Relaxed structures from a DFT study of CCC adsorbed on Rh(111)

They can include metastable forms and reference structures, such as a clean host or a free molecule. Learned potentials proposed many of the starting structures, and made any amorphous part.

A slab (C3Rh64), relaxed in rev-vdW-DF2 with the first 32 atoms held:
67
Lattice="10.7803 0 0 -5.3901 9.336 0 0 0 22.5" pbc="T T F"
Rh 0 1.556 6
Rh 2.695 1.556 6
Rh 5.39 1.556 6
Rh 8.085 1.556 6
Rh -1.347 3.89 6
Rh 1.347 3.89 6
Rh 4.043 3.89 6
Rh 6.738 3.89 6
Rh -2.695 6.224 6
Rh 0 6.224 6
Rh 2.695 6.224 6
Rh 5.39 6.224 6
Rh -4.043 8.558 6
Rh -1.348 8.558 6
Rh 1.348 8.558 6
Rh 4.043 8.558 6
Rh 1.347 0.778 8.2
Rh 4.043 0.778 8.2
Rh 6.738 0.778 8.2
Rh 9.433 0.778 8.2
Rh 0 3.112 8.2
Rh 2.695 3.112 8.2
Rh 5.39 3.112 8.2
Rh 8.085 3.112 8.2
Rh -1.347 5.446 8.2
Rh 1.347 5.446 8.2
Rh 4.043 5.446 8.2
Rh 6.738 5.446 8.2
Rh -2.695 7.78 8.2
Rh 0 7.78 8.2
Rh 2.695 7.78 8.2
Rh 5.39 7.78 8.2
Rh 5.381 0.008 10.342
Rh 8.087 0.009 10.342
Rh 1.346 2.321 10.36
Rh 4.051 2.328 10.369
Rh 6.735 2.326 10.374
Rh 9.421 2.327 10.377
Rh -2.7 4.679 10.363
Rh -0.011 4.671 10.353
Rh 2.695 4.67 10.356
Rh 5.386 4.679 10.368
Rh -4.045 7.012 10.367
Rh -1.349 7.028 10.395
Rh 1.347 6.999 10.355
Rh 4.043 7.027 10.385
Rh -2.693 9.334 10.391
Rh 5.381 9.333 10.388
Rh 0.027 1.584 12.529
Rh 2.652 1.589 12.53
Rh -1.355 3.911 12.532
Rh 1.34 3.894 12.519
Rh 4.032 3.91 12.539
Rh 6.73 3.942 12.53
Rh -2.703 6.247 12.537
Rh -0.006 6.175 12.523
Rh 2.7 6.176 12.521
Rh 5.385 6.246 12.542
Rh 1.345 8.45 12.477
Rh 5.361 1.649 12.61
Rh 8.093 1.649 12.618
Rh -4.048 8.565 12.557
Rh -1.36 8.565 12.704
Rh 4.048 8.562 12.7
C 5.432 0.09 13.861
C 8.042 0.078 13.864
C 6.738 0.201 14.28

A slab (C3Rh64), relaxed in rev-vdW-DF2 with the first 32 atoms held:
67
Lattice="10.7803 0 0 -5.3901 9.336 0 0 0 22.5" pbc="T T F"
Rh 0 1.556 6
Rh 2.695 1.556 6
Rh 5.39 1.556 6
Rh 8.085 1.556 6
Rh -1.347 3.89 6
Rh 1.347 3.89 6
Rh 4.043 3.89 6
Rh 6.738 3.89 6
Rh -2.695 6.224 6
Rh 0 6.224 6
Rh 2.695 6.224 6
Rh 5.39 6.224 6
Rh -4.043 8.558 6
Rh -1.348 8.558 6
Rh 1.348 8.558 6
Rh 4.043 8.558 6
Rh 1.347 0.778 8.2
Rh 4.043 0.778 8.2
Rh 6.738 0.778 8.2
Rh 9.433 0.778 8.2
Rh 0 3.112 8.2
Rh 2.695 3.112 8.2
Rh 5.39 3.112 8.2
Rh 8.085 3.112 8.2
Rh -1.347 5.446 8.2
Rh 1.347 5.446 8.2
Rh 4.043 5.446 8.2
Rh 6.738 5.446 8.2
Rh -2.695 7.78 8.2
Rh 0 7.78 8.2
Rh 2.695 7.78 8.2
Rh 5.39 7.78 8.2
Rh 2.688 4.672 10.335
Rh 2.685 0.017 10.402
Rh 10.778 0.001 10.371
Rh -1.347 2.337 10.362
Rh 1.346 2.346 10.384
Rh 4.033 2.323 10.354
Rh 6.728 2.34 10.363
Rh -2.697 4.68 10.361
Rh -0.001 4.672 10.36
Rh 5.395 4.683 10.354
Rh -1.358 7.008 10.37
Rh 1.344 7.001 10.36
Rh 4.031 6.997 10.384
Rh 6.718 7.003 10.402
Rh -0.012 9.332 10.361
Rh 2.693 9.334 10.361
Rh -0.044 1.541 12.536
Rh 5.427 1.518 12.527
Rh 8.078 1.56 12.523
Rh 4.134 3.837 12.484
Rh -1.347 3.898 12.531
Rh 6.788 3.877 12.527
Rh -2.702 6.226 12.54
Rh -0.013 6.231 12.521
Rh -4.052 8.563 12.542
Rh -1.353 8.563 12.54
Rh 1.34 8.553 12.531
Rh 4.033 8.603 12.536
Rh 1.286 3.901 12.633
Rh 2.654 6.271 12.633
Rh 2.688 1.54 12.719
Rh 5.4 6.238 12.718
C 2.661 3.175 13.907
C 3.969 5.444 13.907
C 3.264 4.339 14.31

A slab (C3Rh64), relaxed in rev-vdW-DF2 with the first 32 atoms held:
67
Lattice="10.7803 0 0 -5.3901 9.336 0 0 0 22.5" pbc="T T F"
Rh 0 1.556 6
Rh 2.695 1.556 6
Rh 5.39 1.556 6
Rh 8.085 1.556 6
Rh -1.347 3.89 6
Rh 1.347 3.89 6
Rh 4.043 3.89 6
Rh 6.738 3.89 6
Rh -2.695 6.224 6
Rh 0 6.224 6
Rh 2.695 6.224 6
Rh 5.39 6.224 6
Rh -4.043 8.558 6
Rh -1.348 8.558 6
Rh 1.348 8.558 6
Rh 4.043 8.558 6
Rh 1.347 0.778 8.2
Rh 4.043 0.778 8.2
Rh 6.738 0.778 8.2
Rh 9.433 0.778 8.2
Rh 0 3.112 8.2
Rh 2.695 3.112 8.2
Rh 5.39 3.112 8.2
Rh 8.085 3.112 8.2
Rh -1.347 5.446 8.2
Rh 1.347 5.446 8.2
Rh 4.043 5.446 8.2
Rh 6.738 5.446 8.2
Rh -2.695 7.78 8.2
Rh 0 7.78 8.2
Rh 2.695 7.78 8.2
Rh 5.39 7.78 8.2
Rh -1.354 7.006 10.336
Rh 8.065 0 10.402
Rh 10.771 0.005 10.37
Rh 1.336 2.329 10.361
Rh 4.041 2.332 10.361
Rh 6.736 2.335 10.371
Rh -1.357 2.351 10.402
Rh -2.696 4.681 10.385
Rh -0.01 4.656 10.354
Rh 2.686 4.673 10.363
Rh 5.391 4.67 10.361
Rh -4.043 7.005 10.361
Rh 1.353 7.016 10.354
Rh 4.041 7.014 10.361
Rh -2.698 9.334 10.361
Rh -0.011 9.33 10.385
Rh -0.004 1.56 12.54
Rh 2.689 1.55 12.531
Rh 5.382 1.601 12.536
Rh 8.077 1.561 12.542
Rh 1.385 3.852 12.527
Rh 4.037 3.893 12.523
Rh 6.695 3.875 12.536
Rh 0.092 6.171 12.483
Rh 2.747 6.21 12.527
Rh 5.392 6.232 12.531
Rh -4.055 8.565 12.521
Rh 4.037 8.56 12.54
Rh -2.755 6.235 12.635
Rh -1.387 8.603 12.636
Rh -1.354 3.874 12.72
Rh 1.359 8.571 12.722
C -1.382 5.511 13.911
C -0.069 7.777 13.911
C -0.772 6.671 14.312
